Relaxed structures: Ta2PtAl3

In Ta2PtAl3, every Ta atom was replaced by Ti, Nb or W. Each began in the structure of Ta2PtAl3, and the atoms and the lattice relaxed within its symmetry.

Ta2PtAl3 (R-3m), relaxed in PBEsol (VASP):
{"group": "R-3m", "cell": {"a": 5.131, "c": 12.087}, "sites": [["Al", "9d", 0, 0.5, 0.5], ["Pt", "3a", 0, 0, 0], ["Ta", "6c", 0, 0, 0.3798]]}

Ta2PtAl3 (R-3m), relaxed in PBEsol+SOC (our DFT code):
{"group": "R-3m", "cell": {"a": 5.123, "c": 12.091}, "sites": [["Al", "9d", 0, 0.5, 0.5], ["Pt", "3a", 0, 0, 0], ["Ta", "6c", 0, 0, 0.3796]]}

Ta2PtAl3 (R-3m), relaxed in r2SCAN+SOC (our DFT code):
{"group": "R-3m", "cell": {"a": 5.142, "c": 12.115}, "sites": [["Al", "9d", 0, 0.5, 0.5], ["Pt", "3a", 0, 0, 0], ["Ta", "6c", 0, 0, 0.3795]]}

Ta2PtAl3 (R-3m), relaxed in HSE06 (our DFT code):
{"group": "R-3m", "cell": {"a": 5.147, "c": 12.096}, "sites": [["Al", "9d", 0, 0.5, 0.5], ["Pt", "3a", 0, 0, 0], ["Ta", "6c", 0, 0, 0.3795]]}

Ta2PtAl3 (R-3m), relaxed in HSEsol+SOC (our DFT code):
{"group": "R-3m", "cell": {"a": 5.111, "c": 12.038}, "sites": [["Al", "9d", 0, 0.5, 0.5], ["Pt", "3a", 0, 0, 0], ["Ta", "6c", 0, 0, 0.3793]]}

Ti2PtAl3 (R-3m), relaxed in PBEsol (VASP):
{"group": "R-3m", "cell": {"a": 5.131, "c": 12.174}, "sites": [["Al", "9d", 0, 0.5, 0.5], ["Pt", "3a", 0, 0, 0], ["Ti", "6c", 0, 0, 0.3749]]}

Ti2PtAl3 (R-3m), relaxed in PBEsol+SOC (our DFT code):
{"group": "R-3m", "cell": {"a": 5.125, "c": 12.18}, "sites": [["Al", "9d", 0, 0.5, 0.5], ["Pt", "3a", 0, 0, 0], ["Ti", "6c", 0, 0, 0.3744]]}

Ti2PtAl3 (R-3m), relaxed in r2SCAN+SOC (our DFT code):
{"group": "R-3m", "cell": {"a": 5.145, "c": 12.217}, "sites": [["Al", "9d", 0, 0.5, 0.5], ["Pt", "3a", 0, 0, 0], ["Ti", "6c", 0, 0, 0.3746]]}

Ti2PtAl3 (R-3m), relaxed in HSE06 (our DFT code):
{"group": "R-3m", "cell": {"a": 5.147, "c": 12.161}, "sites": [["Al", "9d", 0, 0.5, 0.5], ["Pt", "3a", 0, 0, 0], ["Ti", "6c", 0, 0, 0.3748]]}

Ti2PtAl3 (R-3m), relaxed in HSEsol+SOC (our DFT code):
{"group": "R-3m", "cell": {"a": 5.107, "c": 12.103}, "sites": [["Al", "9d", 0, 0.5, 0.5], ["Pt", "3a", 0, 0, 0], ["Ti", "6c", 0, 0, 0.3741]]}

Nb2PtAl3 (R-3m), relaxed in PBEsol (VASP):
{"group": "R-3m", "cell": {"a": 5.154, "c": 12.082}, "sites": [["Al", "9d", 0, 0.5, 0.5], ["Nb", "6c", 0, 0, 0.3799], ["Pt", "3a", 0, 0, 0]]}

Nb2PtAl3 (R-3m), relaxed in PBEsol+SOC (our DFT code):
{"group": "R-3m", "cell": {"a": 5.152, "c": 12.083}, "sites": [["Al", "9d", 0, 0.5, 0.5], ["Nb", "6c", 0, 0, 0.38], ["Pt", "3a", 0, 0, 0]]}

Nb2PtAl3 (R-3m), relaxed in r2SCAN+SOC (our DFT code):
{"group": "R-3m", "cell": {"a": 5.176, "c": 12.128}, "sites": [["Al", "9d", 0, 0.5, 0.5], ["Nb", "6c", 0, 0, 0.3798], ["Pt", "3a", 0, 0, 0]]}

Nb2PtAl3 (R-3m), relaxed in HSE06 (our DFT code):
{"group": "R-3m", "cell": {"a": 5.17, "c": 12.085}, "sites": [["Al", "9d", 0, 0.5, 0.5], ["Nb", "6c", 0, 0, 0.38], ["Pt", "3a", 0, 0, 0]]}

Nb2PtAl3 (R-3m), relaxed in HSEsol+SOC (our DFT code):
{"group": "R-3m", "cell": {"a": 5.135, "c": 12.028}, "sites": [["Al", "9d", 0, 0.5, 0.5], ["Nb", "6c", 0, 0, 0.3799], ["Pt", "3a", 0, 0, 0]]}

W2PtAl3 (R-3m), relaxed in PBEsol (VASP):
{"group": "R-3m", "cell": {"a": 5.07, "c": 11.742}, "sites": [["Al", "9d", 0, 0.5, 0.5], ["Pt", "3a", 0, 0, 0], ["W", "6c", 0, 0, 0.3822]]}

W2PtAl3 (R-3m), relaxed in PBEsol+SOC (our DFT code):
{"group": "R-3m", "cell": {"a": 5.063, "c": 11.741}, "sites": [["Al", "9d", 0, 0.5, 0.5], ["Pt", "3a", 0, 0, 0], ["W", "6c", 0, 0, 0.3814]]}

W2PtAl3 (R-3m), relaxed in r2SCAN+SOC (our DFT code):
{"group": "R-3m", "cell": {"a": 5.081, "c": 11.754}, "sites": [["Al", "9d", 0, 0.5, 0.5], ["Pt", "3a", 0, 0, 0], ["W", "6c", 0, 0, 0.3822]]}

W2PtAl3 (R-3m), relaxed in HSE06 (our DFT code):
{"group": "R-3m", "cell": {"a": 5.08, "c": 11.729}, "sites": [["Al", "9d", 0, 0.5, 0.5], ["Pt", "3a", 0, 0, 0], ["W", "6c", 0, 0, 0.3849]]}

W2PtAl3 (R-3m), relaxed in HSEsol+SOC (our DFT code):
{"group": "R-3m", "cell": {"a": 5.048, "c": 11.674}, "sites": [["Al", "9d", 0, 0.5, 0.5], ["Pt", "3a", 0, 0, 0], ["W", "6c", 0, 0, 0.384]]}

W2PtAl3 (R-3m), held on the lattice of Ta2PtAl3, relaxed in r2SCAN (our DFT code):
{"group": "R-3m", "cell": {"a": 5.147, "c": 12.113}, "sites": [["Al", "9d", 0, 0.5, 0.5], ["Pt", "3a", 0, 0, 0], ["W", "6c", 0, 0, 0.3867]]}

W2PtAl3 (R-3m), held on the lattice of Ta2PtAl3, relaxed in PBEsol (VASP):
{"group": "R-3m", "cell": {"a": 5.131, "c": 12.087}, "sites": [["Al", "9d", 0, 0.5, 0.5], ["Pt", "3a", 0, 0, 0], ["W", "6c", 0, 0, 0.3857]]}

W2PtAl3 (R-3m), held on the lattice of Ta2PtAl3, relaxed in PBEsol+SOC (our DFT code):
{"group": "R-3m", "cell": {"a": 5.123, "c": 12.092}, "sites": [["Al", "9d", 0, 0.5, 0.5], ["Pt", "3a", 0, 0, 0], ["W", "6c", 0, 0, 0.3844]]}

W2PtAl3 (R-3m), held on the lattice of Ta2PtAl3, relaxed in r2SCAN+SOC (our DFT code):
{"group": "R-3m", "cell": {"a": 5.142, "c": 12.115}, "sites": [["Al", "9d", 0, 0.5, 0.5], ["Pt", "3a", 0, 0, 0], ["W", "6c", 0, 0, 0.3855]]}

W2PtAl3 (R-3m), held on the lattice of Ta2PtAl3, relaxed in HSE06 (our DFT code):
{"group": "R-3m", "cell": {"a": 5.147, "c": 12.096}, "sites": [["Al", "9d", 0, 0.5, 0.5], ["Pt", "3a", 0, 0, 0], ["W", "6c", 0, 0, 0.3877]]}

W2PtAl3 (R-3m), held on the lattice of Ta2PtAl3, relaxed in HSEsol+SOC (our DFT code):
{"group": "R-3m", "cell": {"a": 5.11, "c": 12.039}, "sites": [["Al", "9d", 0, 0.5, 0.5], ["Pt", "3a", 0, 0, 0], ["W", "6c", 0, 0, 0.3865]]}
